Relaxed structures from a DFT study of Ta3Br7 (Cmce)

They can include metastable forms and reference structures, such as a clean host or a free molecule. Learned potentials proposed many of the starting structures, and made any amorphous part.

A crystal (Ta3Br7), relaxed in rev-vdW-DF2:
{"group": "Cmce", "cell": {"a": 14.145, "b": 13.403, "c": 11.629}, "sites": [["Br", "8d", 0.2439, 0, 0.5], ["Br", "8e", 0.25, 0.1417, 0.75], ["Br", "8f", 0, 0.1393, 0.7299], ["Br", "16g", 0.1247, 0.0951, 0.247], ["Br", "16g", 0.1253, 0.2346, 0.9858], ["Ta", "8f", 0, 0.1245, 0.0879], ["Ta", "16g", 0.1046, 0.0572, 0.892]]}
